Relaxed structures: R-3m KLaO2(10-11) on Pmc21 AlInN2(010) [wurtzite (10-10)]

4 cells of KLaO2(10-11) on 5 of AlInN2(010), with [01-1-1] along [10-1]; the film is strained by −1.3% and −3.5% in the plane and +1.4% along its normal. The learned potential PET-MAD placed the film on the substrate, for up to three pairs of terminations. DFT then relaxed up to 6 Å on each side of the interface, with the rest of the substrate held and the rest of the film rigid, and the same atoms of each slab alone.

The interface (40 Al, 40 In, 24 K, 24 La, 80 N and 48 O atoms), relaxed in r2SCAN+rVV10:
256
Lattice="3.288 5.3682 0 -13.1522 5.3682 0 0 0 56" pbc="T T F"
N -6.577 3.134 7.211
N -3.289 3.134 7.211
N 0 3.134 7.211
N -9.864 8.502 7.211
N -6.577 8.502 7.211
In -9.866 5.17 7.37
In -6.578 5.17 7.37
In -3.29 5.17 7.37
In -0.002 5.17 7.37
In -9.866 10.538 7.37
Al -4.932 2.661 7.994
Al -1.644 2.661 7.994
Al -11.508 8.029 7.994
Al -8.22 8.029 7.994
Al -4.932 8.029 7.994
N -1.646 0.783 8.233
N -11.51 6.151 8.233
N -8.222 6.151 8.233
N -4.934 6.151 8.233
N -1.646 6.151 8.233
N -8.221 3.475 9.759
N -4.933 3.475 9.759
N -1.645 3.475 9.759
N 1.643 3.475 9.759
N -8.221 8.843 9.759
Al -11.508 5.346 9.974
Al -8.22 5.346 9.974
Al -4.932 5.346 9.974
Al -1.644 5.346 9.974
Al 1.644 5.346 9.974
N -0.001 0.509 10.79
N -9.865 5.878 10.79
N -6.577 5.878 10.79
N -3.289 5.878 10.79
N -0.001 5.878 10.79
In -6.577 2.694 10.854
In -3.289 2.694 10.854
In -0.001 2.694 10.854
In -9.865 8.062 10.854
In -6.577 8.062 10.854
In -9.864 5.364 12.884
In -6.576 5.364 12.884
In -3.288 5.364 12.884
In 0 5.364 12.884
In -9.864 10.732 12.884
N -6.576 3.183 12.964
N -3.288 3.183 12.964
N 0 3.183 12.964
N -9.864 8.551 12.964
N -6.576 8.551 12.964
Al -4.932 2.673 13.828
Al -1.644 2.673 13.828
Al -11.508 8.041 13.828
Al -8.22 8.041 13.828
Al -4.932 8.041 13.828
N -1.644 0.796 13.98
N -11.508 6.164 13.98
N -8.22 6.164 13.98
N -4.932 6.165 13.98
N -1.644 6.165 13.98
N -8.22 3.481 15.524
N -4.932 3.481 15.524
N -1.644 3.481 15.524
N 1.644 3.48 15.524
N -8.22 8.849 15.524
Al -11.508 5.357 15.676
Al -8.22 5.357 15.676
Al -4.932 5.357 15.676
Al -1.644 5.357 15.676
Al 1.644 5.357 15.676
N 0 0.499 16.54
N -9.864 5.867 16.54
N -6.576 5.867 16.54
N -3.288 5.867 16.54
N 0 5.867 16.54
In -3.288 2.68 16.619
In 0 2.68 16.619
In -9.864 8.048 16.619
In -6.576 8.048 16.619
In -3.288 8.048 16.619
In -9.864 5.364 18.647
In -6.576 5.364 18.647
In -3.288 5.364 18.647
In 0 5.364 18.647
In -9.864 10.732 18.647
N -6.576 3.183 18.726
N -3.288 3.183 18.726
N 0 3.183 18.726
N -9.864 8.551 18.726
N -6.576 8.551 18.726
Al -4.932 2.673 19.59
Al -1.644 2.673 19.59
Al -11.508 8.041 19.59
Al -8.22 8.041 19.59
Al -4.932 8.041 19.59
N -1.644 0.796 19.742
N -11.508 6.164 19.742
N -8.22 6.164 19.742
N -4.932 6.165 19.742
N -1.644 6.165 19.742
N -8.22 3.481 21.286
N -4.932 3.481 21.286
N -1.644 3.481 21.286
N 1.644 3.48 21.286
N -8.22 8.849 21.286
Al -11.508 5.357 21.438
Al -8.22 5.357 21.438
Al -4.932 5.357 21.438
Al -1.644 5.357 21.438
Al 1.644 5.357 21.438
N 0 0.499 22.302
N -9.864 5.867 22.302
N -6.576 5.867 22.302
N -3.288 5.867 22.302
N 0 5.867 22.302
In -3.288 2.68 22.381
In 0 2.68 22.381
In -9.864 8.048 22.381
In -6.576 8.048 22.381
In -3.288 8.048 22.381
In -9.875 5.405 24.44
In -6.575 5.368 24.4
In -3.301 5.374 24.413
In 0.025 5.38 24.409
In -9.855 10.718 24.418
N -6.594 3.19 24.477
N -3.272 3.19 24.486
N 0.019 3.203 24.461
N -9.868 8.537 24.531
N -6.582 8.585 24.477
Al -4.943 2.669 25.268
Al -1.591 2.664 25.302
Al -4.962 8.035 25.323
Al 1.603 2.655 25.363
Al -8.185 8.043 25.356
N -1.624 0.791 25.506
N -11.535 6.149 25.543
N -8.192 6.168 25.492
N -4.949 6.158 25.507
N -1.638 6.175 25.45
N -8.243 3.464 27.037
N -4.957 3.474 27.006
N -1.567 3.5 26.993
N 1.558 3.47 27.105
N -8.158 8.835 27.115
Al -8.177 5.354 27.21
Al -1.638 5.371 27.17
Al -11.537 5.365 27.324
Al -4.96 5.352 27.257
Al 1.672 5.365 27.266
In -3.241 2.58 27.782
In -9.885 7.926 27.877
In -3.311 7.881 27.917
N -3.275 5.815 28.009
N -9.836 5.878 27.975
N 0.003 5.901 27.989
N -0.027 0.453 28.173
N -6.576 5.772 28.152
In -6.518 7.914 28.185
In -0.064 2.603 28.265
O -0.842 2.881 30.235
O -5.984 8.137 30.228
K -8.846 5.293 30.255
K -0.971 5.536 30.301
O -11.391 5.449 30.994
La -0.391 0.574 31.114
O -3.297 5.479 31.139
La -5.424 5.914 31.185
La -3.041 3.265 31.434
La -8.026 8.617 31.447
O -5.248 3.672 32.19
O 0.615 6.408 32.207
O -10.19 9.129 32.189
O -7.631 6.364 32.277
K 0.386 3.723 32.791
K -7.854 3.684 32.889
K -10.417 6.498 33.061
K -2.214 6.499 33.134
O 0.083 1.146 33.61
O -2.361 3.783 33.589
O -4.889 6.498 33.629
O -7.311 9.151 33.604
La -2.106 1.548 34.496
La -4.607 4.285 34.519
La -7.066 6.912 34.525
La -9.546 9.665 34.522
O -4.35 2.042 35.414
O -6.816 4.658 35.397
O 1.401 4.681 35.393
O -9.3 7.411 35.419
K 1.174 2.074 36.126
K -9.512 4.758 36.126
K -1.292 4.758 36.126
K -3.758 7.442 36.126
O -1.521 2.123 36.854
O -3.987 4.808 36.854
O -6.453 7.492 36.854
O -8.919 10.176 36.854
La -3.748 2.569 37.73
La -6.214 5.253 37.73
La 2.006 5.253 37.73
La -8.68 7.937 37.73
O -5.977 3.01 38.602
O -8.443 5.694 38.602
O -0.223 5.694 38.602
O -10.909 8.378 38.602
K -0.455 3.064 39.331
K -11.141 5.748 39.331
K -2.921 5.748 39.331
K -5.387 8.432 39.331
O -0.684 0.429 40.058
O -3.15 3.113 40.058
O -5.616 5.797 40.058
O -8.082 8.481 40.058
La -5.377 3.558 40.934
La -7.843 6.242 40.934
La 0.377 6.242 40.934
La -10.309 8.926 40.934
O -7.606 3.999 41.807
O 0.614 3.999 41.807
O -10.072 6.683 41.807
O -1.852 6.683 41.807
K 0.382 1.369 42.535
K -2.084 4.053 42.535
K -4.55 6.737 42.535
K -7.016 9.421 42.535
O -2.313 1.418 43.262
O -4.779 4.102 43.262
O -7.245 6.787 43.262
O -9.711 9.471 43.262
La -6.995 4.539 44.134
La 1.226 4.539 44.134
La -4.527 1.879 44.153
La -9.459 7.247 44.153
O -9.214 5.011 45.028
O -0.994 5.011 45.028
O -11.711 7.627 45.024
O -3.491 7.627 45.024
K -1.256 2.326 45.709
K -6.188 7.694 45.709
K -11.968 5.016 45.769
K -3.748 5.016 45.769
O -6.388 5.019 46.369
O 1.832 5.019 46.369
O -3.938 2.456 46.455
O -8.87 7.824 46.455
La -6.332 2.712 47.304
La -8.583 5.539 47.268
La -0.363 5.539 47.268
La -11.264 8.08 47.304
O -0.227 3.35 47.951
O -10.711 5.969 48.029
O -2.491 5.969 48.029
O -5.159 8.718 47.951
K -2.694 3.532 48.863
K -7.626 8.9 48.863

The strained slab of R-3m KLaO2(10-11) alone (24 K, 24 La and 48 O atoms), relaxed in r2SCAN+rVV10:
96
Lattice="3.288 5.3682 0 -13.1522 5.3682 0 0 0 33.6" pbc="T T F"
K -8.908 5.24 7.29
K -0.687 5.241 7.293
O -0.884 2.84 8.077
O -5.817 8.207 8.076
O -11.344 5.43 8.163
O -3.124 5.431 8.163
La -0.313 0.731 8.837
La -5.245 6.098 8.836
La -3.021 3.24 8.871
La -7.954 8.607 8.871
O -7.626 6.337 9.646
O 0.595 6.338 9.646
O -5.192 3.802 9.76
O -10.125 9.17 9.761
K -7.832 3.79 10.343
K 0.387 3.791 10.345
K -10.324 6.458 10.422
K -2.104 6.458 10.421
O 0.137 1.177 11.104
O -2.377 3.782 11.089
O -4.795 6.545 11.104
O -7.309 9.15 11.088
La -2.116 1.558 11.993
La -4.591 4.264 12.008
La -7.048 6.926 11.993
La -9.523 9.632 12.008
O -4.328 2.012 12.875
O -6.81 4.705 12.89
O 1.41 4.705 12.89
O -9.261 7.38 12.876
K 1.191 2.073 13.605
K -9.495 4.757 13.605
K -1.275 4.757 13.605
K -3.741 7.441 13.605
O -1.504 2.122 14.333
O -3.97 4.806 14.333
O -6.436 7.491 14.333
O -8.902 10.175 14.333
La -3.731 2.568 15.209
La -6.197 5.252 15.209
La 2.023 5.252 15.209
La -8.663 7.936 15.209
O -5.96 3.009 16.081
O -8.426 5.693 16.081
O -0.206 5.693 16.081
O -10.892 8.377 16.081
K -0.438 3.063 16.81
K -11.124 5.747 16.81
K -2.904 5.747 16.81
K -5.37 8.431 16.81
O -0.666 0.428 17.537
O -3.133 3.112 17.537
O -5.599 5.796 17.537
O -8.065 8.48 17.537
La -5.36 3.557 18.413
La -7.826 6.241 18.413
La 0.394 6.241 18.413
La -10.292 8.925 18.413
O -7.589 3.998 19.286
O 0.631 3.998 19.286
O -10.055 6.682 19.286
O -1.835 6.682 19.286
K 0.399 1.368 20.014
K -2.067 4.052 20.014
K -4.533 6.736 20.014
K -6.999 9.42 20.014
O -2.295 1.417 20.741
O -4.761 4.101 20.741
O -7.227 6.785 20.741
O -9.694 9.47 20.741
La -4.51 1.878 21.631
La -6.977 4.538 21.613
La 1.243 4.538 21.613
La -9.442 7.246 21.631
O -9.197 5.01 22.507
O -0.977 5.01 22.507
O -11.694 7.625 22.503
O -3.473 7.625 22.503
K -1.238 2.325 23.188
K -11.951 5.015 23.248
K -3.731 5.015 23.248
K -6.17 7.693 23.188
O -6.371 5.018 23.848
O 1.849 5.018 23.848
O -3.921 2.455 23.934
O -8.853 7.823 23.934
La -8.566 5.538 24.747
La -0.346 5.538 24.747
La -6.315 2.711 24.783
La -11.247 8.079 24.783
O -0.209 3.349 25.43
O -5.141 8.717 25.43
O -10.694 5.968 25.508
O -2.474 5.968 25.508
K -2.677 3.531 26.342
K -7.609 8.899 26.342
